Relaxed structures from a DFT study of an N dangling bond (backed by two Si) near the interface of Si3N4 on Si(001)

They can include metastable forms and reference structures, such as a clean host or a free molecule. Learned potentials proposed many of the starting structures, and made any amorphous part.

A reaction's end (H19N72Si163, net moment 1 μB), relaxed in HSE06:
254
Lattice="11.5491 0 0 0 11.5491 0 0.5542 0.4135 28.1478" pbc="T T T"
N 6.84 3.509 0.042
Si 6.537 8.925 0.036
N 11.39 4.988 0.091
N 6.532 10.613 0.124
H 0.063 5.966 0.227
N 4.022 3.93 0.465
N 4.141 0.214 0.577
Si 9.691 0.438 0.796
Si 9.916 4.527 0.983
Si 9.7 8.451 0.97
Si 2.467 3.452 1.141
Si 5.62 3.789 1.22
Si 2.536 11.514 1.243
Si 2.812 7.72 1.355
Si 5.629 11.399 1.412
Si 5.202 7.823 1.566
Si 9.958 2.35 2.22
Si 2.12 5.655 2.35
Si 9.77 6.372 2.372
Si 5.881 5.797 2.515
Si 9.626 10.194 2.482
Si 5.98 1.907 2.579
Si 2.166 9.639 2.593
Si 2.262 1.803 2.709
Si 5.713 9.673 2.938
Si 8.029 2.16 3.724
Si 0.184 6.056 3.705
Si 0.197 2.149 3.791
Si 7.875 6.048 3.773
Si 0.098 9.886 3.772
Si 3.963 5.773 3.893
Si 7.825 9.851 3.957
Si 4.141 1.933 4.061
Si 3.842 9.742 4.232
Si 0.189 4.113 5.115
Si 7.936 4.08 5.118
Si 0.176 7.93 5.146
Si 0.17 0.229 5.198
Si 7.901 0.276 5.227
Si 7.863 7.889 5.24
Si 4.054 3.932 5.308
Si 3.957 7.704 5.321
Si 4.011 0.13 5.503
Si 9.837 4.068 6.519
Si 9.817 0.192 6.604
Si 2.073 4.043 6.571
Si 6.031 4.043 6.562
Si 2.033 7.857 6.62
Si 5.943 7.853 6.598
Si 9.82 7.87 6.555
Si 2.019 0.216 6.694
Si 6.024 0.202 6.686
Si 9.828 2.164 7.92
Si 9.831 5.96 7.938
Si 2.056 2.167 7.994
Si 5.996 2.162 7.983
Si 2.078 5.946 7.97
Si 5.99 5.949 7.955
Si 2.085 9.783 7.978
Si 5.993 9.774 7.973
Si 9.823 9.783 7.952
Si 4.031 2.174 9.3
Si 7.929 2.171 9.32
Si 4.045 5.982 9.291
Si 7.908 5.969 9.311
Si 11.731 5.952 9.341
Si 4.043 9.802 9.303
Si 7.906 9.764 9.341
Si 11.704 2.173 9.353
Si 0.185 9.768 9.353
Si 4.049 0.208 10.604
Si 7.92 0.208 10.609
Si 11.741 0.199 10.629
Si 4.045 4.093 10.682
Si 7.906 4.09 10.715
Si 11.743 4.083 10.746
Si 7.903 7.843 10.734
Si 11.752 7.842 10.745
Si 4.057 7.883 10.698
Si 5.985 0.245 11.936
Si 2.131 0.237 11.958
Si 9.828 11.708 11.975
Si 2.155 4.122 12.08
Si 5.957 4.095 12.063
Si 9.82 4.105 12.09
Si 9.822 7.819 12.107
Si 2.156 7.869 12.104
Si 5.964 7.87 12.105
Si 5.949 2.132 13.349
Si 9.841 2.1 13.273
Si 2.204 2.153 13.332
Si 2.111 9.883 13.324
Si 6.051 9.906 13.305
Si 9.827 9.794 13.357
Si 5.911 5.95 13.546
Si 2.181 5.978 13.579
Si 9.828 5.954 13.587
Si 7.927 2.016 14.591
Si 11.788 2.127 14.559
Si 4.096 10.033 14.551
Si 7.939 9.822 14.741
Si 11.741 9.828 14.706
Si 4.069 2.209 14.795
Si 7.831 5.895 14.907
Si 11.803 5.994 14.954
Si 4.06 5.96 15.099
Si 11.771 0.267 15.939
Si 4.132 8.249 15.974
Si 4.123 0.27 16.103
Si 7.867 3.797 16.064
Si 11.779 3.893 16.083
Si 7.792 7.908 16.148
Si 8.067 11.768 16.085
Si 11.843 8.024 16.239
Si 4.038 3.854 16.549
Si 9.825 3.323 17.228
Si 2.097 0.257 17.342
Si 9.749 8.284 17.341
H 9.62 9.802 17.337
Si 10.048 0.931 17.404
Si 2.347 8.695 17.385
Si 6.129 11.709 17.388
Si 5.917 8.549 17.468
Si 6.186 3.235 17.651
Si 1.883 3.368 17.71
N 6.1 10.143 18.186
N 2.025 10.268 18.229
N 1.808 1.698 18.385
N 6.275 1.571 18.452
N 2.782 7.431 18.522
N 5.655 7.381 18.729
N 9.773 4.079 18.848
H 6.39 6.686 18.814
H 11.618 7.184 18.87
H 6.822 10.079 18.914
N 6.647 4.338 18.964
N 1.333 4.469 19.001
N 10.801 0.768 19.079
N 4.014 5.101 19.439
Si 4.184 6.833 19.398
Si 9.891 10.93 19.37
Si 1.379 7.351 19.529
N 11.075 9.709 19.617
Si 8.22 4.05 19.69
Si 9.773 8.542 19.678
Si 0.764 1.333 19.767
Si 11.29 4.191 19.753
Si 1.187 10.137 19.776
N 8.681 9.921 20.126
Si 6.398 1.681 20.209
Si 5.361 4.288 20.194
Si 2.467 4.917 20.268
N 1.713 8.756 20.516
N 7.804 2.597 20.613
N 11.841 2.742 20.552
N 5.087 2.692 20.699
N 1.739 6.354 20.817
H 3.958 10.24 20.846
N 1.44 11.561 20.762
N 8.392 4.983 21.136
N 9.228 7.647 21.053
H 6.045 8.598 21.114
N 4.163 7.159 21.181
N 10.954 4.965 21.29
N 5.968 0.544 21.495
H 9.597 0.83 21.523
Si 2.595 7.734 21.521
H 9.499 11.633 21.498
H 6.524 5.741 21.632
Si 8.283 9.116 21.638
N 5.766 5.075 21.677
Si 9.601 6.057 21.741
N 3.067 4.367 21.805
N 6.558 9.185 21.769
N 3.93 10.412 21.851
Si 11.2 3.345 21.996
Si 8.281 3.516 22.012
Si 4.861 1.771 22.144
Si 4.272 5.688 22.208
Si 2.579 11.485 22.181
N 3.143 1.563 22.324
Si 5.65 10.563 22.288
N 9.742 2.672 22.408
H 11.556 8.72 22.478
Si 2.485 3.088 22.814
H 11.019 11.44 22.846
N 11.283 7.922 23.037
N 2.393 8.072 23.105
N 0.801 2.977 23.169
N 8.932 9.48 23.246
N 9.302 6.35 23.467
N 7.985 3.757 23.728
N 5.407 2.002 23.809
Si 9.805 8.033 23.844
N 2.044 10.836 23.766
N 10.856 11.47 23.845
N 8.193 0.904 23.899
Si 9.082 2.367 23.944
N 4.204 5.926 23.913
Si 1.093 7.408 23.919
N 6.01 10.803 24.001
N 1.355 5.769 24.082
Si 9.191 11.032 24.198
H 4.38 7.907 24.269
Si 2.631 9.253 24.294
N 3.049 3.498 24.362
Si 6.552 0.853 24.451
H 0.586 5.25 24.49
Si 8.382 5.268 24.507
Si 2.814 5.176 24.739
N 4.26 8.822 24.691
Si 11.984 2.725 24.814
Si 0.775 11.523 24.782
N 7.034 6.25 24.899
Si 5.476 5.61 25.016
N 10.282 2.482 25.08
Si 4.434 2.763 25.061
N 1.376 8.428 25.303
Si 5.529 9.75 25.29
N 1.279 1.467 25.53
N 10.085 8.376 25.56
N 5.202 4.11 25.78
N 11.946 4.066 25.876
N 8.782 10.799 25.872
N 9.103 4.831 26.037
N 6.55 0.979 26.193
N 11.895 10.696 26.16
N 3.904 1.699 26.311
Si 10.316 3.687 26.263
N 6.962 8.806 26.287
Si 11.646 9.023 26.259
Si 6.755 7.039 26.447
Si 8.8 9.189 26.365
N 2.798 5.315 26.479
N 4.737 10.549 26.539
N 5.176 6.488 26.56
Si 2.288 1.694 26.942
Si 5.017 0.607 27.006
H 4.012 10.013 26.994
Si 7.978 11.91 27.037
Si 1.405 4.547 27.147
Si 4.421 5.035 27.065
H 10.309 3.225 27.653
Si 8.569 5.051 27.695
N 7.777 6.553 27.694
Si 11.983 11.056 27.835
N 9.012 1.304 27.9
N 2.05 3.163 27.934
N 11.581 9.232 28.026
N 2.018 11.871 28.009
H 7.728 2.955 28.135
H 8.36 7.287 28.082
H 2.988 8.322 28.073
N 8.819 8.97 28.072

A reaction's end (H19N72Si163, net moment 1 μB), relaxed in HSE06:
254
Lattice="11.5491 0 0 0 11.5491 0 0.5542 0.4135 28.1478" pbc="T T T"
N 6.871 3.534 0.037
Si 6.56 8.945 0.031
N 11.414 5.011 0.112
N 6.55 10.631 0.12
H 0.094 5.985 0.261
N 4.047 3.944 0.47
N 4.155 0.22 0.575
Si 9.709 0.454 0.799
Si 9.927 4.552 0.983
Si 9.718 8.474 0.963
Si 2.492 3.464 1.147
Si 5.648 3.802 1.216
Si 2.548 11.521 1.238
Si 2.824 7.725 1.348
Si 5.643 11.409 1.41
Si 5.217 7.833 1.555
Si 9.965 2.365 2.218
Si 2.132 5.66 2.349
Si 9.776 6.391 2.372
Si 5.892 5.808 2.513
Si 9.635 10.206 2.483
Si 5.992 1.914 2.575
Si 2.171 9.642 2.585
Si 2.271 1.807 2.706
Si 5.72 9.678 2.933
Si 8.036 2.159 3.725
Si 0.189 6.055 3.702
Si 0.202 2.148 3.788
Si 7.881 6.052 3.773
Si 0.104 9.884 3.769
Si 3.972 5.773 3.89
Si 7.83 9.85 3.955
Si 4.149 1.931 4.058
Si 3.846 9.739 4.226
Si 0.183 4.109 5.11
Si 7.933 4.079 5.116
Si 0.172 7.926 5.142
Si 0.167 0.225 5.195
Si 7.897 0.271 5.228
Si 7.858 7.887 5.242
Si 4.05 3.928 5.303
Si 3.954 7.701 5.318
Si 4.009 0.125 5.499
Si 9.83 4.059 6.518
Si 9.812 0.18 6.603
Si 2.065 4.032 6.563
Si 6.024 4.032 6.561
Si 2.025 7.848 6.613
Si 5.934 7.84 6.599
Si 9.814 7.86 6.554
Si 2.014 0.204 6.69
Si 6.018 0.187 6.688
Si 9.815 2.152 7.918
Si 9.815 5.95 7.937
Si 5.982 2.149 7.981
Si 2.04 2.156 7.987
Si 2.056 5.933 7.959
Si 5.972 5.933 7.959
Si 2.07 9.769 7.975
Si 5.976 9.756 7.975
Si 9.809 9.769 7.953
Si 4.011 2.156 9.293
Si 7.913 2.152 9.318
Si 7.89 5.95 9.313
Si 11.714 5.934 9.338
Si 4.012 5.958 9.284
Si 7.888 9.74 9.342
Si 4.022 9.775 9.305
Si 11.688 2.153 9.351
Si 11.719 9.746 9.353
Si 4.02 0.187 10.593
Si 7.894 0.185 10.603
Si 11.719 0.177 10.626
Si 4.003 4.072 10.678
Si 7.884 4.068 10.716
Si 11.719 4.063 10.743
Si 4.018 7.847 10.697
Si 7.875 7.819 10.741
Si 11.729 7.819 10.748
Si 5.952 0.224 11.921
Si 2.108 0.206 11.955
Si 5.917 4.087 12.042
Si 9.801 11.674 11.967
Si 2.116 4.081 12.094
Si 9.801 4.075 12.092
Si 2.123 7.831 12.12
Si 5.92 7.828 12.101
Si 9.799 7.785 12.109
Si 2.151 2.104 13.35
Si 5.885 2.128 13.311
Si 9.811 2.062 13.266
Si 2.079 9.857 13.327
Si 5.981 9.871 13.276
Si 9.798 9.761 13.355
Si 2.146 5.93 13.599
Si 5.885 5.912 13.56
Si 9.806 5.92 13.595
Si 7.858 2.024 14.525
Si 11.734 2.027 14.591
Si 4.051 10.021 14.57
Si 7.865 9.74 14.679
Si 11.713 9.779 14.709
Si 4.03 2.192 14.789
Si 7.815 5.846 14.922
Si 11.769 5.924 14.984
Si 4.03 5.922 15.114
Si 7.853 11.726 15.919
Si 4.125 8.219 15.972
Si 11.653 11.727 16.012
Si 4.021 0.28 16.125
Si 7.871 3.74 16.079
Si 11.725 3.791 16.099
Si 7.777 7.869 16.147
Si 11.851 7.979 16.239
Si 4.001 3.804 16.57
H 9.627 9.797 17.124
Si 9.695 0.679 17.266
Si 9.803 3.151 17.282
Si 9.756 8.305 17.295
Si 2.364 8.684 17.395
Si 6.037 11.706 17.388
Si 1.999 11.789 17.396
Si 5.91 8.535 17.464
Si 6.177 3.216 17.647
Si 1.816 3.307 17.734
N 6.092 10.137 18.169
N 2.119 10.249 18.253
N 1.638 1.641 18.475
N 6.283 1.555 18.458
N 2.775 7.437 18.546
N 5.652 7.385 18.741
H 6.383 6.686 18.817
N 9.813 3.99 18.871
N 6.657 4.335 18.944
N 1.346 4.518 18.946
H 11.594 7.194 18.886
H 6.837 10.098 18.874
N 4.026 5.104 19.433
Si 4.18 6.837 19.411
N 11.152 9.874 19.426
Si 9.948 11.134 19.366
Si 1.364 7.338 19.537
Si 9.846 8.693 19.603
Si 8.235 4.069 19.671
Si 11.339 4.24 19.759
Si 1.259 10.149 19.786
Si 0.794 1.361 20.037
N 8.766 10.047 20.071
N 10.685 0.856 20.189
Si 6.418 1.702 20.217
Si 5.378 4.308 20.188
Si 2.48 4.9 20.262
H 10.065 1.637 20.367
N 1.647 8.734 20.547
N 7.827 2.631 20.617
N 5.108 2.715 20.703
N 0.505 2.913 20.654
N 1.748 6.335 20.815
N 1.606 11.535 20.801
H 4.011 10.248 20.887
N 9.322 7.765 20.988
H 6.167 8.711 21.009
N 8.405 5.053 21.083
N 4.159 7.171 21.184
N 10.958 5.056 21.268
N 5.994 0.581 21.507
Si 2.584 7.722 21.531
H 6.529 5.795 21.601
Si 8.379 9.244 21.59
N 5.79 5.108 21.661
Si 9.61 6.153 21.685
N 6.651 9.253 21.721
N 3.099 4.38 21.81
H 8.547 11.72 21.815
N 4.005 10.41 21.894
Si 11.252 3.478 22.04
Si 8.312 3.596 21.994
Si 4.889 1.805 22.159
Si 4.292 5.704 22.209
Si 2.663 11.481 22.228
Si 5.719 10.589 22.292
N 3.176 1.584 22.36
N 9.787 2.767 22.379
H 11.604 8.739 22.479
Si 2.51 3.114 22.833
H 11.022 11.583 22.808
N 11.318 7.956 23.052
N 2.419 8.084 23.116
N 0.828 3.051 23.214
N 8.985 9.536 23.233
N 9.292 6.42 23.418
N 8.01 3.816 23.704
N 5.442 2.034 23.82
Si 9.828 8.082 23.828
N 2.097 10.849 23.8
N 10.892 11.539 23.816
N 8.228 0.961 23.898
Si 9.118 2.426 23.91
N 4.228 5.944 23.915
Si 1.117 7.431 23.94
N 6.07 10.826 24.004
N 1.375 5.792 24.106
H 4.434 7.934 24.244
Si 9.233 11.081 24.18
Si 2.671 9.261 24.31
N 3.084 3.526 24.376
Si 6.587 0.886 24.456
H 0.616 5.278 24.541
Si 8.401 5.33 24.48
N 4.304 8.837 24.689
Si 12.001 2.756 24.84
Si 2.84 5.2 24.752
Si 0.802 11.55 24.772
N 7.048 6.293 24.894
Si 5.498 5.638 25.021
N 10.295 2.532 25.069
Si 4.466 2.791 25.073
N 1.41 8.449 25.322
Si 5.567 9.773 25.286
N 1.3 1.491 25.535
N 10.104 8.402 25.551
N 5.234 4.138 25.791
N 11.96 4.091 25.908
N 8.807 10.833 25.855
N 9.125 4.893 26.014
N 11.893 10.724 26.144
N 6.575 1.006 26.196
N 3.929 1.724 26.316
Si 10.32 3.734 26.254
N 6.987 8.836 26.283
Si 11.665 9.049 26.254
Si 6.774 7.071 26.446
Si 8.824 9.224 26.353
N 2.823 5.336 26.493
N 4.759 10.573 26.526
N 5.198 6.514 26.567
Si 2.313 1.716 26.943
Si 5.04 0.626 27.006
H 4.04 10.032 26.983
Si 8.002 11.932 27.034
Si 4.447 5.059 27.073
Si 1.43 4.571 27.168
H 10.261 3.25 27.634
Si 8.589 5.086 27.682
N 7.792 6.584 27.696
Si 11.996 11.081 27.823
N 9.031 1.32 27.905
N 2.074 3.18 27.942
N 11.601 9.259 28.02
N 2.034 11.886 28
H 7.763 2.981 28.128
H 8.388 7.316 28.07
H 2.997 8.323 28.067
N 8.843 8.998 28.061

A reaction's end (H19N72Si163, net moment 1 μB), relaxed in r2SCAN:
254
Lattice="11.5491 0 0 0 11.5491 0 0.5542 0.4135 28.1478" pbc="T T T"
N 6.834 3.509 0.035
Si 6.545 8.932 0.049
N 11.382 5.009 0.074
N 6.544 10.621 0.128
H 0.08 5.978 0.24
N 4.017 3.923 0.463
N 4.146 0.216 0.577
Si 9.699 0.445 0.794
Si 9.915 4.537 0.981
Si 9.704 8.447 0.98
Si 2.458 3.452 1.142
Si 5.617 3.787 1.219
Si 2.539 11.515 1.245
Si 2.805 7.723 1.333
Si 5.637 11.406 1.415
Si 5.199 7.825 1.555
Si 9.963 2.357 2.219
Si 2.116 5.662 2.345
Si 9.766 6.374 2.377
Si 5.877 5.8 2.511
Si 9.624 10.197 2.482
Si 5.984 1.911 2.582
Si 2.16 9.636 2.585
Si 2.26 1.804 2.709
Si 5.713 9.674 2.934
Si 8.032 2.164 3.724
Si 0.182 6.059 3.705
Si 0.198 2.151 3.793
Si 7.869 6.049 3.772
Si 0.096 9.888 3.771
Si 3.961 5.774 3.891
Si 7.823 9.852 3.956
Si 4.141 1.935 4.059
Si 3.839 9.739 4.226
Si 0.19 4.115 5.115
Si 7.935 4.082 5.118
Si 0.173 7.932 5.146
Si 0.17 0.23 5.198
Si 7.899 0.277 5.226
Si 7.86 7.891 5.24
Si 4.053 3.933 5.306
Si 3.955 7.706 5.322
Si 4.009 0.129 5.498
Si 9.836 4.071 6.518
Si 9.816 0.193 6.602
Si 2.073 4.044 6.571
Si 6.029 4.044 6.562
Si 2.031 7.859 6.62
Si 5.941 7.854 6.598
Si 9.817 7.871 6.555
Si 2.02 0.216 6.693
Si 6.021 0.202 6.683
Si 9.827 2.166 7.919
Si 9.831 5.962 7.937
Si 2.056 2.167 7.992
Si 5.994 2.162 7.982
Si 2.077 5.947 7.97
Si 5.989 5.95 7.955
Si 2.084 9.784 7.979
Si 5.991 9.775 7.972
Si 9.822 9.785 7.951
Si 4.03 2.175 9.3
Si 7.927 2.171 9.319
Si 4.043 5.983 9.291
Si 7.907 5.97 9.311
Si 11.73 5.953 9.34
Si 4.043 9.804 9.303
Si 7.904 9.766 9.34
Si 11.704 2.173 9.352
Si 0.184 9.769 9.353
Si 4.048 0.209 10.605
Si 7.919 0.209 10.608
Si 11.74 0.201 10.629
Si 4.044 4.094 10.682
Si 7.905 4.09 10.714
Si 11.742 4.084 10.746
Si 7.902 7.845 10.733
Si 11.752 7.843 10.744
Si 4.056 7.884 10.697
Si 5.985 0.247 11.936
Si 2.131 0.238 11.959
Si 9.828 11.708 11.974
Si 2.154 4.123 12.081
Si 5.956 4.096 12.063
Si 9.819 4.104 12.089
Si 9.822 7.819 12.106
Si 2.155 7.871 12.103
Si 5.963 7.871 12.102
Si 5.949 2.134 13.349
Si 9.841 2.1 13.274
Si 2.204 2.154 13.333
Si 2.11 9.884 13.325
Si 6.049 9.906 13.304
Si 9.828 9.793 13.357
Si 5.91 5.953 13.544
Si 2.181 5.98 13.579
Si 9.827 5.955 13.585
Si 7.926 2.016 14.591
Si 11.788 2.126 14.559
Si 4.095 10.033 14.553
Si 7.938 9.821 14.737
Si 11.741 9.829 14.707
Si 4.069 2.211 14.796
Si 7.829 5.898 14.904
Si 11.804 5.994 14.953
Si 4.06 5.966 15.099
Si 11.767 0.267 15.943
Si 4.133 8.251 15.978
Si 4.121 0.271 16.103
Si 7.87 3.802 16.06
Si 11.781 3.895 16.081
Si 7.79 7.908 16.146
Si 8.063 11.765 16.083
Si 11.841 8.022 16.24
Si 4.039 3.858 16.549
Si 9.826 3.328 17.224
Si 2.097 0.255 17.344
Si 9.745 8.27 17.342
H 9.617 9.788 17.347
Si 10.04 0.934 17.407
Si 2.347 8.691 17.388
Si 6.126 11.706 17.387
Si 5.92 8.547 17.471
Si 6.19 3.242 17.645
Si 1.886 3.369 17.709
N 6.089 10.143 18.197
N 2.022 10.266 18.236
N 6.279 1.57 18.447
N 1.807 1.697 18.39
N 2.782 7.43 18.528
N 5.665 7.377 18.734
N 9.777 4.086 18.847
H 6.4 6.678 18.813
H 11.615 7.169 18.889
H 6.809 10.08 18.931
N 6.652 4.342 18.963
N 1.336 4.473 19.001
N 10.79 0.777 19.086
N 4.018 5.101 19.443
Si 4.191 6.832 19.398
Si 9.873 10.938 19.382
Si 1.377 7.346 19.538
N 11.062 9.718 19.631
Si 8.224 4.05 19.688
Si 9.762 8.543 19.677
Si 0.759 1.334 19.772
Si 11.294 4.197 19.754
Si 1.178 10.135 19.785
N 8.659 9.921 20.128
Si 6.403 1.669 20.205
Si 5.365 4.288 20.193
Si 2.47 4.912 20.272
N 1.705 8.755 20.524
N 7.81 2.588 20.607
N 11.843 2.745 20.554
N 5.093 2.688 20.693
N 1.744 6.351 20.825
H 3.961 10.246 20.833
N 1.431 11.56 20.769
N 8.393 4.978 21.137
N 9.22 7.641 21.051
H 6.032 8.585 21.114
N 4.17 7.163 21.184
N 10.959 4.97 21.293
N 5.97 0.533 21.491
H 9.599 0.83 21.533
Si 2.6 7.738 21.526
H 9.495 11.635 21.502
H 6.524 5.748 21.633
Si 8.271 9.108 21.641
N 5.771 5.072 21.681
Si 9.601 6.054 21.739
N 3.071 4.362 21.809
N 6.546 9.164 21.778
N 3.925 10.401 21.842
Si 11.202 3.345 21.999
Si 8.278 3.509 22.011
Si 4.863 1.769 22.139
Si 4.278 5.69 22.213
Si 2.578 11.479 22.183
N 3.144 1.559 22.324
Si 5.645 10.552 22.286
N 9.743 2.673 22.412
H 11.554 8.742 22.485
Si 2.486 3.084 22.816
H 11.034 11.415 22.841
N 11.284 7.936 23.038
N 2.398 8.071 23.109
N 0.8 2.969 23.171
N 8.925 9.474 23.249
N 9.313 6.343 23.469
N 7.976 3.754 23.73
N 5.41 2.005 23.805
Si 9.807 8.03 23.849
N 2.054 10.828 23.774
N 10.864 11.457 23.841
N 8.192 0.899 23.889
Si 9.077 2.364 23.945
N 4.204 5.928 23.916
Si 1.093 7.408 23.916
N 6.004 10.803 23.999
N 1.349 5.766 24.065
Si 9.194 11.029 24.193
H 4.396 7.899 24.261
Si 2.641 9.242 24.306
Si 6.553 0.854 24.447
N 3.052 3.501 24.362
H 0.574 5.245 24.46
Si 8.381 5.267 24.506
Si 2.807 5.179 24.735
N 4.27 8.809 24.695
Si 11.977 2.716 24.815
Si 0.78 11.514 24.785
N 7.037 6.259 24.892
Si 5.481 5.613 25.016
N 10.275 2.466 25.085
Si 4.439 2.769 25.059
N 1.384 8.413 25.313
Si 5.531 9.748 25.291
N 1.279 1.462 25.53
N 10.089 8.367 25.568
N 5.213 4.111 25.783
N 11.941 4.064 25.871
N 8.793 10.801 25.872
N 9.1 4.824 26.036
N 6.555 0.983 26.19
N 11.9 10.686 26.164
N 3.905 1.707 26.311
Si 10.312 3.681 26.262
N 6.967 8.81 26.287
Si 11.655 9.01 26.271
Si 6.758 7.045 26.446
Si 8.807 9.189 26.368
N 2.797 5.319 26.474
N 4.733 10.555 26.535
N 5.179 6.493 26.565
Si 2.287 1.697 26.94
Si 5.017 0.614 27.004
H 4.018 10.015 27.004
Si 7.985 11.916 27.033
Si 1.399 4.555 27.141
Si 4.422 5.04 27.064
H 10.319 3.233 27.653
Si 8.569 5.05 27.695
N 7.783 6.554 27.689
Si 11.991 11.053 27.838
N 9.021 1.315 27.893
N 2.038 3.167 27.932
N 11.592 9.222 28.039
N 2.026 11.871 28.006
H 7.723 2.953 28.127
H 8.364 7.285 28.089
H 2.98 8.325 28.05
N 8.827 8.974 28.078
